Relaxed structures: R-3m B(10-11) on Cmc21 Al4CO4(110)

2 cells of B(10-11) on 1 of Al4CO4(110), with [1-210] along [1-10]; the film is strained by +4.7% and +3.0% in the plane and −1.0% along its normal. The learned potential PET-MAD placed the film on the substrate, for up to three pairs of terminations. DFT then relaxed up to 6 Å on each side of the interface, with the rest of the substrate held and the rest of the film rigid, and the same atoms of each slab alone.

The interface (Al32B96C8O32), relaxed in r2SCAN+rVV10:
168
Lattice="5.126 0 0 0 9.0732 0 0 0 48" pbc="T T F"
O 0.474 2.805 6.511
Al 4.39 1.924 7.334
Al 1.533 3.632 7.534
O 4.766 0.342 7.798
C 3.118 2.967 8.322
O 0.58 4.894 8.366
O 3.067 6.008 8.465
Al 3.996 4.625 8.939
Al 1.474 6.336 8.912
Al 4.904 9.049 9.474
Al 2.468 1.869 9.763
O 3.256 0.305 10.148
O 0.736 1.397 10.171
C 0.732 7.489 10.178
O 4.222 4.814 10.732
Al 2.175 8.342 11.148
O 2.462 2.725 11.338
Al 4.776 6.43 11.321
Al 0.98 1.893 11.921
O 3.298 7.243 11.914
Al 3.605 3.798 12.105
O 1.604 0.299 12.531
C 5.036 2.943 13.082
O 5.043 5.942 13.087
O 2.533 4.835 13.157
Al 3.314 6.432 13.503
Al 0.853 4.527 13.719
Al 1.713 9.064 14.299
Al 4.379 1.895 14.514
O 0.034 0.299 14.86
O 2.65 1.405 14.93
C 2.657 7.48 14.935
O 0.963 4.835 15.486
Al 4.091 8.337 15.902
O 4.395 2.708 16.107
Al 1.576 6.432 16.081
Al 2.912 1.895 16.689
O 0.093 7.245 16.663
Al 0.397 3.8 16.868
O 3.525 0.299 17.283
C 1.831 2.943 17.835
O 1.838 5.942 17.839
O 4.454 4.835 17.91
Al 0.11 6.432 18.255
Al 2.775 4.527 18.471
Al 3.635 9.064 19.051
Al 1.174 1.895 19.267
O 1.955 0.299 19.612
O 4.572 1.405 19.683
C 4.578 7.48 19.687
O 2.887 4.814 20.253
Al 0.89 8.318 20.639
Al 3.539 6.399 20.834
O 1.199 2.709 20.868
O 2.025 7.19 21.349
Al 4.849 1.901 21.451
Al 2.297 3.813 21.654
O 0.237 0.258 21.977
C 3.761 2.98 22.605
O 3.764 5.899 22.628
O 1.224 4.802 22.781
Al 2.038 6.416 22.945
Al 4.664 4.495 23.389
Al 0.417 0.091 23.765
Al 2.951 1.779 23.769
O 1.311 1.563 24.095
O 3.846 0.384 24.317
C 1.411 7.544 24.266
O 4.667 4.881 25.281
Al 2.74 8.432 25.339
Al 0.423 6.517 25.438
O 4.143 7.49 25.936
B 4.34 4.972 26.821
B 1.814 0.295 26.98
B 4.149 6.739 27.141
B 1.741 1.894 27.244
B 0.128 1.196 27.576
B 3.352 1.213 27.625
B 0.717 5.83 27.589
B 2.697 5.782 27.583
B 0.063 4.265 28.277
B 3.384 4.252 28.288
B 0.828 2.716 28.416
B 2.635 2.715 28.439
B 0.819 8.792 28.421
B 0.029 7.26 28.526
B 2.645 8.798 28.467
B 3.374 7.246 28.562
B 0.289 1.213 29.347
B 0.597 5.73 29.318
B 2.836 5.698 29.325
B 3.18 1.221 29.387
B 1.719 0.247 29.836
B 4.288 4.704 29.756
B 1.725 2.079 29.931
B 4.281 6.56 29.942
B 4.285 1.743 30.912
B 1.718 6.276 30.907
B 4.288 3.56 31
B 1.72 8.108 31.014
B 0.628 2.602 31.51
B 2.812 2.6 31.507
B 0.249 7.137 31.507
B 3.191 7.138 31.51
B 0.065 1.078 32.359
B 3.382 1.072 32.358
B 0.065 4.062 32.426
B 3.382 4.069 32.425
B 0.819 5.608 32.358
B 2.628 5.614 32.359
B 0.819 8.605 32.425
B 2.628 8.599 32.426
B 0.631 2.537 33.277
B 2.817 2.537 33.275
B 0.254 7.073 33.275
B 3.194 7.074 33.277
B 4.287 1.597 33.777
B 1.724 6.134 33.777
B 4.287 3.435 33.869
B 1.724 7.972 33.869
B 1.722 3.106 34.888
B 4.285 7.642 34.888
B 4.285 0.407 34.979
B 1.722 4.944 34.979
B 0.249 4.003 35.482
B 3.191 4.005 35.485
B 0.628 8.541 35.485
B 2.812 8.54 35.482
B 0.819 2.474 36.332
B 2.628 2.481 36.333
B 0.065 7.017 36.333
B 3.382 7.011 36.332
B 0.065 0.928 36.401
B 3.382 0.935 36.4
B 0.819 5.471 36.4
B 2.628 5.465 36.401
B 0.254 3.939 37.249
B 2.817 8.476 37.249
B 3.194 3.94 37.252
B 0.631 8.477 37.252
B 1.723 2.974 37.731
B 4.286 7.511 37.731
B 4.286 0.287 37.838
B 1.723 4.823 37.838
B 4.285 4.46 38.806
B 1.722 8.997 38.806
B 1.721 1.748 38.903
B 4.284 6.285 38.903
B 0.267 0.793 39.375
B 3.173 0.796 39.377
B 0.61 5.332 39.377
B 2.83 5.33 39.375
B 0.795 2.288 40.306
B 2.648 2.289 40.305
B 0.063 3.813 40.259
B 3.379 3.813 40.258
B 0.085 6.825 40.305
B 3.358 6.825 40.306
B 0.817 8.35 40.258
B 2.626 8.35 40.259
B 0.123 0.762 41.144
B 3.315 0.764 41.144
B 0.752 5.301 41.144
B 2.686 5.299 41.144
B 4.283 4.516 41.539
B 1.72 9.053 41.539
B 1.722 1.571 41.571
B 4.285 6.107 41.571

The strained slab of R-3m B(10-11) alone (B96), relaxed in r2SCAN+rVV10:
96
Lattice="5.126 0 0 0 9.0732 0 0 0 28" pbc="T T F"
B 1.719 0.396 6.796
B 1.719 1.977 6.806
B 4.282 4.933 6.796
B 4.282 6.514 6.806
B 0.179 1.194 7.189
B 3.259 1.194 7.189
B 0.697 5.731 7.189
B 2.742 5.731 7.189
B 0.079 4.197 8.05
B 2.642 8.734 8.05
B 0.822 2.679 8.093
B 2.618 2.679 8.093
B 3.36 4.197 8.05
B 0.055 7.216 8.093
B 3.385 7.216 8.093
B 0.797 8.734 8.05
B 0.275 1.161 8.971
B 3.164 1.16 8.97
B 0.601 5.697 8.97
B 2.838 5.697 8.971
B 1.72 0.193 9.45
B 4.283 4.729 9.45
B 1.72 2.008 9.555
B 4.283 6.544 9.555
B 4.282 1.707 10.524
B 1.719 6.243 10.524
B 4.282 3.526 10.637
B 1.72 8.063 10.637
B 0.626 2.559 11.126
B 2.81 2.558 11.123
B 0.247 7.094 11.123
B 3.189 7.096 11.126
B 0.062 1.035 11.975
B 3.38 1.029 11.974
B 0.062 4.02 12.042
B 3.38 4.026 12.041
B 0.817 5.566 11.974
B 2.625 5.572 11.975
B 0.817 8.562 12.041
B 2.625 8.556 12.042
B 0.629 2.495 12.893
B 2.815 2.494 12.891
B 0.252 7.03 12.891
B 3.192 7.031 12.893
B 4.284 1.555 13.393
B 1.721 6.091 13.393
B 4.285 3.392 13.485
B 1.722 7.929 13.485
B 1.72 3.063 14.504
B 4.283 7.599 14.504
B 4.282 0.365 14.595
B 1.72 4.901 14.595
B 0.247 3.96 15.098
B 3.189 3.962 15.101
B 0.626 8.498 15.101
B 2.81 8.497 15.098
B 0.817 2.432 15.948
B 2.625 2.438 15.949
B 0.062 6.974 15.949
B 3.38 6.968 15.948
B 0.062 0.886 16.017
B 3.38 0.892 16.015
B 0.817 5.429 16.015
B 2.625 5.422 16.017
B 0.252 3.896 16.865
B 3.192 3.897 16.868
B 0.629 8.434 16.868
B 2.815 8.433 16.865
B 1.721 2.932 17.347
B 4.284 7.468 17.347
B 4.284 0.244 17.454
B 1.721 4.781 17.454
B 4.283 4.417 18.422
B 1.72 8.954 18.422
B 1.719 1.706 18.519
B 4.282 6.242 18.519
B 0.265 0.751 18.991
B 3.171 0.753 18.993
B 0.608 5.289 18.993
B 2.828 5.287 18.991
B 0.793 2.246 19.922
B 2.646 2.246 19.921
B 0.061 3.771 19.875
B 3.377 3.771 19.874
B 0.083 6.783 19.921
B 3.356 6.782 19.922
B 0.814 8.307 19.874
B 2.624 8.307 19.875
B 0.121 0.719 20.76
B 3.313 0.722 20.76
B 0.75 5.258 20.76
B 2.684 5.256 20.76
B 1.72 1.528 21.187
B 4.281 4.473 21.155
B 4.283 6.065 21.187
B 1.718 9.01 21.155
